Relaxed surfaces of LaIrO3 (Pnma)

Miller indices refer to the conventional cell with roughly a = 5.8 Å, b = 7.9 Å, c = 5.5 Å. A slab's termination, or an adsorbate's site, needn't be the most stable one. Unless it was free, the lattice is the bulk crystal's, which may come from another functional.

A (001) slab (8 Ir, 8 La and 24 O atoms), relaxed in r2SCAN+rVV10:
40
Lattice="5.8915 0 0 0 7.9113 0 0 0 25.7682" pbc="T T F"
O 4.484 0.164 7.888
O 4.484 3.792 7.888
La 5.731 1.978 8.523
O 2.408 1.978 8.645
Ir 2.69 0.075 8.725
Ir 2.69 3.881 8.725
O 2.955 5.933 8.729
La 5.335 5.933 8.829
O 1.064 4.321 9.792
O 1.064 7.546 9.792
O 4.416 4.348 10.723
O 4.416 7.519 10.723
O 0.016 1.978 10.928
La 2.743 5.933 11.337
La 3.494 1.978 11.46
Ir 0.233 0.006 11.589
Ir 0.233 3.949 11.589
O 0.473 5.933 12.167
O 2.054 0.464 12.52
O 2.054 3.492 12.52
O 5 0.464 13.248
O 5 3.492 13.248
O 3.418 5.933 13.602
Ir 3.178 0.006 14.179
Ir 3.178 3.949 14.179
La 0.548 1.978 14.308
La 5.689 5.933 14.431
O 2.962 1.978 14.84
O 1.47 4.348 15.045
O 1.47 7.519 15.045
O 4.01 4.321 15.976
O 4.01 7.546 15.976
La 2.39 5.933 16.94
Ir 5.635 0.075 17.043
Ir 5.635 3.881 17.043
O 0.009 5.933 17.039
O 5.354 1.978 17.123
La 2.785 1.978 17.245
O 1.538 0.164 17.88
O 1.538 3.792 17.88

A (001) slab (8 Ir, 8 La and 24 O atoms), relaxed in r2SCAN+rVV10:
40
Lattice="5.8915 0 0 0 7.9113 0 0 0 25.7682" pbc="T T F"
O 4.505 0.163 7.893
O 4.505 3.793 7.893
La 5.777 1.978 8.526
Ir 2.7 0.048 8.714
Ir 2.7 3.908 8.714
O 2.889 5.933 8.651
O 2.528 1.978 8.805
La 5.341 5.933 8.827
O 1.025 4.293 9.757
O 1.025 7.574 9.757
O 4.4 4.356 10.725
O 4.4 7.511 10.725
O 0.005 1.978 10.933
La 2.725 5.933 11.332
La 3.5 1.978 11.482
Ir 0.218 0.001 11.589
Ir 0.218 3.954 11.589
O 0.458 5.933 12.17
O 2.059 0.444 12.498
O 2.059 3.512 12.498
O 5.005 0.444 13.27
O 5.005 3.512 13.27
O 3.403 5.933 13.598
Ir 3.164 0.001 14.179
Ir 3.164 3.954 14.179
La 0.554 1.978 14.287
La 5.671 5.933 14.436
O 2.95 1.978 14.835
O 1.454 4.356 15.043
O 1.454 7.511 15.043
O 3.97 4.293 16.012
O 3.97 7.574 16.012
La 2.395 5.933 16.941
O 5.474 1.978 16.963
Ir 5.646 0.048 17.054
Ir 5.646 3.908 17.054
O 5.835 5.933 17.118
La 2.831 1.978 17.242
O 1.559 0.163 17.876
O 1.559 3.793 17.876

A (201) slab (16 Ir, 16 La and 48 O atoms), relaxed in r2SCAN+rVV10:
80
Lattice="7.9113 0 0 0 12.3283 0 0 0 25.9905" pbc="T T F"
O 2.286 1.986 7.403
Ir 3.445 0.843 8.186
La 1.976 6.952 8.424
O 4.073 11.4 8.458
O 0.225 4.94 8.605
O 3.544 4.888 8.666
La 5.903 3.8 8.792
O 2.054 9.309 8.766
O 0.334 11.512 8.944
La 1.785 3.301 9.347
Ir 3.974 9.693 9.269
O 7.745 7.507 9.386
O 4.123 7.556 9.416
Ir 0.154 9.611 9.39
O 4.401 1.837 9.537
O 7.366 2.174 9.572
O 6.002 9.958 9.778
La 6.234 12.288 9.833
O 5.898 5.271 10.439
Ir 0 5.765 10.497
Ir 3.89 5.769 10.498
La 2.024 11.63 10.634
O 1.945 6.32 10.683
O 1.933 1.614 11.096
La 5.935 8.092 11.21
O 3.555 9.445 11.24
O 3.502 3.941 11.396
O 0.294 9.317 11.354
Ir 3.95 1.918 11.539
O 0.28 3.993 11.533
Ir 7.843 1.975 11.589
O 4.421 12.164 11.707
O 7.566 12.152 11.796
O 5.887 2.425 12.001
O 7.502 6.633 12.412
O 4.354 6.674 12.377
La 1.997 8.012 12.366
La 5.921 4.649 12.806
O 5.962 9.812 12.986
Ir 0.03 10.467 13.031
Ir 3.986 10.499 12.96
O 2.006 11.155 13.005
La 1.965 3.99 13.185
La 5.953 0.626 13.625
O 0.398 1.964 13.613
O 3.546 2.005 13.579
O 1.931 6.214 13.99
O 3.611 8.815 14.195
O 0.466 8.803 14.284
Ir 3.887 6.663 14.402
O 4.236 4.645 14.457
Ir 7.905 6.72 14.452
O 7.458 4.697 14.595
O 4.25 11.65 14.637
La 1.979 0.546 14.78
O 7.511 11.522 14.751
O 5.889 7.024 14.894
O 5.9 2.318 15.308
La 5.98 9.336 15.356
Ir 3.955 2.873 15.493
Ir 7.845 2.87 15.492
O 1.942 3.367 15.551
La 2.278 8.678 16.157
O 2.046 11.008 16.213
O 3.41 6.464 16.418
O 0.446 6.801 16.454
O 0.167 1.083 16.574
O 3.789 1.132 16.604
La 5.741 5.337 16.643
Ir 4.109 11.355 16.601
Ir 0.019 11.274 16.722
O 4.29 9.455 17.047
La 1.947 4.839 17.199
O 6.01 11.657 17.225
O 7.5 3.75 17.325
O 4.181 3.698 17.385
O 0.118 9.566 17.532
La 5.932 1.687 17.567
Ir 7.4 7.796 17.804
O 6.242 6.652 18.587

A (210) slab (16 Ir, 16 La and 48 O atoms), relaxed in r2SCAN+rVV10:
80
Lattice="5.4147 0 0 0 16.8839 0 0 0 26.6824" pbc="T T F"
O 4.607 6.676 7.929
O 1.076 13.576 8.048
O 3.054 15.543 8.173
O 1.722 5.66 8.294
Ir 2.895 0.425 8.57
La 2.681 7.769 8.814
O 4.264 1.861 8.905
La 0.237 15.544 8.896
O 3.912 9.871 9.049
Ir 2.847 13.818 8.959
La 5.338 11.794 9.212
Ir 0.034 5.829 9.29
La 2.831 3.839 9.375
O 1.742 1.668 9.611
O 1.219 9.663 9.572
O 2.275 12.211 9.94
O 0.601 4.028 10.25
O 4.509 14.023 10.306
O 3.718 5.775 10.501
Ir 5.373 2.063 10.588
Ir 2.778 10.393 10.619
O 4.858 0.081 10.932
O 0.99 6.598 10.933
O 1.519 15.162 10.912
O 3.202 8.428 11.102
O 3.672 2.85 11.514
La 0.101 8.801 11.474
O 4.508 11.255 11.476
La 2.531 0.327 11.624
Ir 2.694 6.705 12.03
Ir 5.274 15.235 11.993
La 2.796 13.241 12.129
O 0.973 2.263 12.43
La 5.282 4.749 12.398
O 1.684 10.892 12.364
O 0.509 13.505 12.893
O 2.178 4.985 13.008
O 4.365 6.819 13.249
O 3.478 15.253 13.182
Ir 5.394 11.574 13.316
Ir 2.686 3.035 13.367
O 1.658 7.79 13.433
O 0.771 16.241 13.501
O 4.885 9.625 13.675
O 3.216 1.104 13.79
O 4.391 3.717 14.319
La 2.575 9.86 14.285
O 3.681 12.347 14.253
La 0.089 1.368 14.553
Ir 5.401 7.905 14.653
Ir 2.567 16.258 14.689
La 5.238 14.282 15.059
O 1.801 3.354 15.206
La 2.809 5.808 15.209
O 0.964 11.759 15.169
O 0.495 6.181 15.581
O 3.697 8.012 15.749
O 2.151 14.528 15.75
O 4.226 16.332 15.771
Ir 0.071 4.216 16.064
Ir 2.666 12.546 16.095
O 1.011 8.834 16.181
O 1.801 0.587 16.377
O 3.309 10.581 16.432
O 4.982 2.398 16.742
O 3.927 4.946 17.111
O 4.449 12.941 17.071
La 0.124 10.77 17.308
Ir 2.741 8.78 17.392
La 2.631 2.815 17.47
O 1.205 4.739 17.633
Ir 0.14 0.792 17.724
O 1.557 12.749 17.778
La 2.944 15.949 17.786
La 5.388 6.84 17.868
Ir 0.188 14.185 18.113
O 4.429 8.949 18.388
O 0.347 15.95 18.51
O 3.783 1.034 18.635
O 1.9 7.933 18.754

A (121) slab (16 Ir, 16 La and 48 O atoms), relaxed in r2SCAN+rVV10:
80
Lattice="8.0018 0 0 -0.6737 11.2323 0 0 0 28.4513" pbc="T T F"
O 4.224 4.601 8.765
O 7.455 6.876 8.816
O 4.003 1.842 8.967
O 0.018 4.066 8.994
O 3.973 7.483 9.223
O -0.237 9.815 9.199
La 2.192 3.228 9.565
La 5.908 3.16 9.597
O 6.447 0.727 9.661
Ir 0.381 0.307 9.888
Ir 4.431 0.344 10.112
Ir -0.033 5.654 10.057
Ir 3.977 5.83 10.157
La 6.117 8.389 10.152
La 2.053 8.594 10.177
O 1.772 10.999 10.267
O 0.854 1.783 11.072
O 4.248 9.693 11.103
O 3.748 3.989 11.259
O 0.269 7.258 11.259
O 0.709 4.449 11.605
O 3.362 6.952 11.677
O 4.066 0.941 11.969
O 7.343 9.892 11.992
O 6.322 2.891 12.06
La 6.309 0.204 12.519
La 1.976 0.1 12.721
Ir 0.314 2.774 12.761
Ir 4.356 2.759 12.797
La 6.592 5.443 12.833
O 5.92 7.724 12.787
Ir 3.984 8.467 12.832
O 1.94 9.008 12.787
Ir -0.082 8.288 12.966
La 2.397 5.294 13.074
O 2.309 2.697 13.427
O 4.635 4.569 13.733
O -0.015 1.057 13.995
O 0.636 6.596 13.971
O 4.628 9.973 14.101
O 7.712 3.914 14.351
O 5.027 1.597 14.456
O 3.702 7.291 14.48
O -0.297 9.318 14.718
O 2.028 11.189 15.024
La 1.94 8.593 15.378
Ir 4.419 5.599 15.486
Ir 0.354 5.42 15.62
La 5.747 8.443 15.618
La 3.035 2.555 15.73
O 2.398 4.879 15.664
O 6.42 6.163 15.664
Ir -0.018 11.128 15.655
Ir 4.024 11.113 15.69
La 6.704 2.451 15.932
O 6.018 10.996 16.392
O 0.945 1.713 16.483
O 4.997 3.995 16.459
O 0.976 6.935 16.774
O 3.629 9.438 16.846
O 4.069 6.628 17.193
O 0.59 9.897 17.193
O 0.09 4.194 17.349
O 4.157 0.872 17.379
O 2.566 2.887 18.184
Ir 0.58 2.311 18.34
La 2.284 5.293 18.274
La 6.222 5.498 18.3
Ir 0.36 8.057 18.294
Ir 4.371 8.232 18.395
Ir 4.631 2.347 18.563
O 6.567 1.928 18.79
La 2.146 10.659 18.886
La 6.431 10.727 18.855
O 0.365 6.404 19.228
O 4.575 4.071 19.252
O 1.009 0.812 19.484
O 4.32 9.821 19.458
O 4.885 7.01 19.635
O 0.114 9.285 19.686

A (100) slab (8 Ir, 8 La and 24 O atoms), relaxed in r2SCAN+rVV10:
40
Lattice="5.4147 0 0 0 7.9113 0 0 0 26.8035" pbc="T T F"
O 0.899 4.077 7.925
O 0.899 7.79 7.925
La 5.23 1.978 8.512
O 3.015 5.933 8.752
Ir 2.474 4.003 9.06
La 5.351 5.933 9.082
Ir 2.474 7.864 9.06
O 1.961 1.978 9.322
O 4.42 0.385 10.146
O 4.42 3.57 10.146
O 1.861 4.211 10.947
O 1.861 7.656 10.947
O 5.036 5.933 11.512
La 2.963 1.978 11.559
Ir 0.091 0.007 11.895
Ir 0.091 3.949 11.895
O 0.63 1.978 12.176
La 2.78 5.933 12.323
O 3.848 0.399 13.146
O 3.848 3.556 13.146
O 1.141 4.355 13.658
O 1.141 7.512 13.658
La 0.073 1.978 14.481
O 3.337 5.933 14.627
Ir 2.798 3.962 14.909
Ir 2.798 7.905 14.909
La 0.256 5.933 15.244
O 2.329 1.978 15.292
O 4.568 0.255 15.856
O 4.568 3.701 15.856
O 1.712 4.341 16.658
O 1.712 7.526 16.658
O 4.668 5.933 17.481
Ir 5.181 0.047 17.743
La 2.643 1.978 17.721
Ir 5.181 3.909 17.743
O 0.307 1.978 18.051
La 2.522 5.933 18.291
O 3.607 0.121 18.879
O 3.607 3.835 18.879

A (010) slab (16 Ir, 16 La and 48 O atoms), relaxed in r2SCAN+rVV10:
80
Lattice="5.8915 0 0 0 10.8294 0 0 0 31.4626" pbc="T T F"
O 3.642 0.105 7.437
O 3.642 5.52 7.437
Ir 5.239 0.065 8.115
Ir 5.239 5.479 8.115
O 0.755 1.302 8.298
O 0.755 6.717 8.298
La 2.521 0.194 9.679
La 2.521 5.609 9.679
O 3.054 3.217 9.788
O 0.186 4.918 9.826
O 3.054 8.631 9.788
O 0.186 10.332 9.826
La 5.421 2.686 9.855
La 5.421 8.101 9.855
O 4.098 1.074 11.332
O 4.098 6.489 11.332
O 1.177 1.776 11.353
O 1.177 7.191 11.353
Ir 0.008 0.077 11.765
Ir 2.95 2.794 11.769
Ir 0.008 5.492 11.765
Ir 2.95 8.209 11.769
O 4.739 3.787 12.176
O 1.786 4.497 12.169
O 4.739 9.202 12.176
O 1.786 9.912 12.169
O 5.724 0.648 13.726
La 3.365 5.378 13.738
O 5.724 6.063 13.726
La 3.365 10.793 13.738
O 2.773 2.227 13.785
La 0.437 2.915 13.768
O 2.773 7.642 13.785
La 0.437 8.329 13.768
O 4.726 3.792 15.329
O 1.787 4.495 15.328
O 4.726 9.207 15.329
O 1.787 9.91 15.328
Ir 5.891 0.081 15.715
Ir 2.947 2.789 15.748
Ir 5.891 5.496 15.715
Ir 2.947 8.204 15.748
O 4.112 1.085 16.133
O 1.158 1.788 16.134
O 4.112 6.5 16.133
O 1.158 7.203 16.134
La 2.509 0.207 17.695
La 5.472 2.671 17.725
O 3.113 3.356 17.737
O 0.172 4.934 17.678
La 2.509 5.622 17.695
La 5.472 8.086 17.725
O 3.113 8.77 17.737
O 0.172 10.349 17.678
O 4.098 1.08 19.287
O 1.16 1.79 19.294
O 4.098 6.495 19.287
O 1.16 7.205 19.294
Ir 5.887 0.087 19.693
Ir 2.938 2.784 19.698
Ir 5.887 5.501 19.693
Ir 2.938 8.199 19.698
O 4.739 3.782 20.131
O 1.769 4.483 20.11
O 4.739 9.196 20.131
O 1.769 9.898 20.11
O 2.76 2.21 21.637
La 3.416 5.393 21.607
O 2.76 7.625 21.637
La 3.416 10.808 21.607
O 5.784 0.509 21.675
O 5.784 5.924 21.675
La 0.425 2.901 21.783
La 0.425 8.316 21.783
O 2.19 4.01 23.164
O 2.19 9.424 23.164
Ir 3.599 2.772 23.348
Ir 3.599 8.187 23.348
O 5.196 2.813 24.025
O 5.196 8.227 24.025

A (011) slab (12 Ir, 12 La and 36 O atoms), relaxed in r2SCAN+rVV10:
60
Lattice="5.8915 0 0 0 9.5869 0 0 0 30.2473" pbc="T T F"
O 4.613 8.888 8.237
Ir 3.042 8.25 9.073
O 2.207 0.358 9.22
O 1.428 7.126 9.259
La 5.602 0.699 9.531
O 4.173 2.597 9.451
La 2.677 4.861 9.583
O 4.213 6.748 9.711
O 0.446 4.699 10.011
Ir 2.585 1.842 10.356
Ir 0.125 6.587 10.656
O 5.8 8.555 11.262
O 3.015 3.536 11.5
O 1.042 1.502 11.666
O 1.864 6.335 11.75
La 5.473 3.437 11.786
La 3.483 8.146 11.973
O 4.308 1.063 12.211
O 4.758 5.946 12.311
Ir 0.079 0.199 12.92
Ir 2.979 5.016 12.935
O 1.185 4.13 13.468
O 1.916 8.948 13.523
La 2.629 1.892 13.784
La 0.507 6.741 13.925
O 4.178 3.706 14.063
O 4.84 8.514 14.158
O 0.305 1.478 14.509
O 2.866 6.341 14.493
Ir 0.094 3.443 15.095
Ir 3.04 8.291 15.152
O 3.251 0.669 15.738
O 5.812 5.393 15.754
O 1.894 3.22 16.09
O 1.232 8.028 16.184
La 3.453 4.993 16.323
La 5.574 0.255 16.463
O 4.862 2.786 16.724
O 4.131 7.604 16.78
Ir 3.025 1.948 17.327
Ir 0.033 6.718 17.313
O 1.812 5.788 17.936
O 1.363 1.085 18.037
La 0.537 3.589 18.274
O 4.81 5.4 18.497
La 2.528 8.297 18.461
O 3.987 0.645 18.582
O 0.069 8.198 18.747
O 2.855 3.179 18.985
Ir 3.071 5.147 19.591
Ir 5.531 0.305 19.891
O 3.391 7.035 20.236
O 1.267 4.986 20.536
La 2.656 1.448 20.716
La 5.622 6.873 20.664
O 1.227 9.137 20.797
O 5.153 1.79 21.028
O 4.374 4.608 20.988
Ir 0.097 3.484 21.175
O 1.668 2.846 22.011

A (111) slab (24 Ir, 24 La and 72 O atoms), relaxed in r2SCAN+rVV10 with the first 48 atoms held:
120
Lattice="8.0018 0 0 -0.6737 17.7181 0 0 0 26.3206" pbc="T T F"
O 3.704 5.788 11.243
O 7.368 14.647 11.243
Ir 0.337 1.738 11.38
Ir 4.338 1.738 11.38
Ir 0 10.597 11.38
Ir 4.001 10.597 11.38
O 0.634 6.548 11.517
O 4.298 15.407 11.517
O 2.328 1.17 11.617
O 5.992 10.029 11.617
O 0.845 3.639 12.003
O 4.509 12.498 12.003
La 6.567 7.846 12.445
La 2.229 16.705 12.445
O 6.347 5.123 12.562
La 2.397 7.763 12.609
O 2.01 13.982 12.562
La 6.061 16.622 12.609
O 4.083 3.265 12.745
O -0.255 12.124 12.745
O 4.972 0.505 12.936
O 0.634 9.364 12.936
Ir 0.337 5.271 13.16
Ir 4.338 5.271 13.16
Ir 0 14.13 13.16
Ir 4.001 14.13 13.16
O 0.04 1.178 13.384
O 3.704 10.037 13.384
O 4.593 7.277 13.575
O 0.255 16.136 13.575
La 6.278 2.778 13.712
La 1.941 11.637 13.712
O 2.328 5.419 13.759
O 5.992 14.278 13.759
La 2.108 2.696 13.876
La 5.773 11.555 13.876
O -0.172 6.903 14.317
O 3.492 15.762 14.317
O 2.683 0.513 14.703
O 6.347 9.372 14.703
O 0.04 3.994 14.803
O 3.704 12.853 14.803
Ir 0.337 8.803 14.94
Ir 4.338 8.803 14.94
Ir 0 17.662 14.94
Ir 4.001 17.662 14.94
O 4.972 4.754 15.078
O 0.634 13.613 15.078
O 5.962 2.625 7.117
Ir 5.139 4.382 7.408
Ir 7.297 3.649 8.123
O 4.307 8.459 8.139
O 1.626 11.613 8.071
O 4.076 5.621 8.201
O -0.148 17.329 8.224
O -0.262 14.347 8.639
La 6.609 0.84 8.81
La 2.333 9.768 8.763
O 1.986 6.972 9.026
O 3.596 14.109 9.026
La 2.343 0.742 9.136
La 6.024 9.663 9.097
O 5.649 15.992 9.084
O -0.046 5.068 9.347
O 0.632 2.386 9.384
O 4.336 11.195 9.462
Ir 3.987 7.102 9.55
La 1.489 13.141 9.641
Ir -0.377 15.947 9.649
Ir 0.105 7.034 9.652
Ir 3.751 15.905 9.656
O 3.761 2.894 9.819
O 7.298 11.692 9.86
La 5.679 13.37 9.919
O 4.582 0.257 9.992
O 0.238 9.049 9.973
La 2.067 4.502 10.081
O 6.022 7.204 10.145
O 1.666 16.133 10.106
La 5.69 4.538 10.361
O 3.577 8.665 10.804
O 7.157 17.61 10.775
O 6.343 2.31 11.111
O 1.995 11.134 11.081
O 2.333 8.232 15.209
O 6.006 17.126 15.24
O 5.099 1.876 15.517
O 0.845 10.65 15.545
La 2.985 6.004 15.96
O 2.654 3.338 16.176
La 6.609 6.04 16.239
O 6.336 12.127 16.214
O 0.435 1.493 16.348
O 4.093 10.285 16.328
La 2.323 14.89 16.401
O 4.915 7.648 16.502
O 0.704 16.568 16.461
Ir 0.569 3.508 16.668
Ir 0.377 12.313 16.671
Ir 4.251 12.354 16.664
La 6.513 15.119 16.679
Ir 4.688 3.439 16.77
O 0.042 8.156 16.936
O 3.666 17.064 16.859
O 0.72 5.474 16.974
La 2.652 0.879 17.224
La 6.333 9.8 17.185
O 2.353 12.268 17.237
O 6.69 3.57 17.294
O 4.406 14.151 17.294
La 2.066 9.702 17.51
La 6.343 0.774 17.558
O 0.262 13.912 17.681
O 4.599 4.921 18.119
O 0.148 10.931 18.096
O 4.369 2.082 18.182
Ir 1.378 6.893 18.197
O 6.376 16.646 18.249
Ir 3.537 6.159 18.913
O 2.714 7.917 19.203

A (201) slab (24 Ir, 24 La and 72 O atoms), relaxed in r2SCAN+rVV10 with the first 46 atoms held:
120
Lattice="7.9113 0 0 0 12.3283 0 0 0 31.1658" pbc="T T F"
La 5.933 4.632 12.682
O 5.933 9.905 12.877
Ir 0 10.483 12.995
Ir 3.956 10.483 12.995
O 1.978 11.061 13.114
La 1.978 4.006 13.309
O 0.401 1.97 13.747
O 3.554 1.97 13.747
La 5.933 0.626 13.856
O 1.978 6.284 13.868
O 0.401 8.75 14.082
O 3.554 8.75 14.082
Ir 0 6.697 14.289
Ir 3.956 6.697 14.289
O 4.357 4.644 14.496
O 7.51 4.644 14.496
La 1.978 0.44 14.722
O 5.933 7.111 14.71
O 4.357 11.425 14.831
O 7.51 11.425 14.831
La 5.933 9.388 15.269
O 5.933 2.333 15.464
Ir 0 2.911 15.583
Ir 3.956 2.911 15.583
O 1.978 3.489 15.701
La 1.978 8.763 15.896
O 0.401 6.727 16.334
O 3.554 6.727 16.334
La 5.933 5.383 16.444
O 1.978 11.04 16.456
O 0.401 1.178 16.669
O 3.554 1.178 16.669
Ir 0 11.454 16.877
Ir 3.956 11.454 16.877
O 4.357 9.401 17.084
O 7.51 9.401 17.084
La 1.978 5.196 17.309
O 5.933 11.867 17.298
O 4.357 3.853 17.419
O 7.51 3.853 17.419
La 5.933 1.816 17.857
O 5.933 7.09 18.052
Ir 0 7.668 18.171
Ir 3.956 7.668 18.171
O 1.978 8.246 18.289
La 1.978 1.191 18.484
O 2.265 1.978 7.499
Ir 3.457 0.884 8.286
La 1.979 6.916 8.342
O 0.231 4.885 8.53
O 4.074 11.439 8.458
O 3.558 4.837 8.617
La 5.928 3.739 8.701
O 2.033 9.298 8.715
O 0.326 11.57 9.055
Ir 3.943 9.71 9.229
O 7.753 7.489 9.294
Ir 0.143 9.612 9.323
O 4.082 7.548 9.379
La 1.789 3.33 9.45
O 4.392 1.864 9.661
O 7.35 2.195 9.694
O 5.985 9.979 9.704
La 6.213 12.294 9.98
O 5.892 5.231 10.324
Ir 3.894 5.735 10.443
Ir 7.898 5.74 10.418
O 1.938 6.267 10.582
La 2.004 11.636 10.689
La 5.925 8.13 11.144
O 1.931 1.615 11.213
O 3.538 9.502 11.22
O 0.301 9.393 11.294
O 3.526 3.971 11.478
O 0.327 4.037 11.56
Ir 3.939 1.931 11.662
Ir 7.85 2.016 11.703
O 4.393 12.194 11.832
O 7.553 12.233 11.907
O 5.884 2.36 12.161
La 1.989 7.991 12.192
O 4.357 6.672 12.275
O 7.497 6.667 12.264
O 0.402 11.479 18.891
O 3.542 11.484 18.902
O 1.929 3.463 19.005
La 5.944 10.16 18.974
O 3.598 5.918 19.259
O 0.438 5.957 19.334
Ir 3.895 3.807 19.463
Ir 7.895 3.892 19.503
O 4.283 1.786 19.606
O 7.482 1.852 19.688
O 7.494 8.649 19.945
O 4.257 8.758 19.872
O 5.886 4.208 19.953
La 1.969 10.021 20.022
La 5.959 6.515 20.477
O 5.894 11.884 20.584
Ir 3.942 0.083 20.748
Ir 7.849 0.087 20.723
O 1.936 0.592 20.842
La 2.257 5.857 21.185
O 3.395 3.628 21.472
O 0.436 3.959 21.505
O 2.029 8.172 21.462
La 5.745 2.493 21.715
Ir 4.099 8.539 21.843
O 0.126 10.603 21.787
Ir 7.899 8.441 21.936
O 3.797 10.662 21.872
O 4.281 6.581 22.111
O 7.514 0.985 22.549
La 1.973 2.084 22.464
O 5.989 8.853 22.451
O 4.187 0.938 22.636
O 0.118 6.712 22.707
La 5.935 11.235 22.824
Ir 7.413 4.939 22.88
O 6.22 3.845 23.667
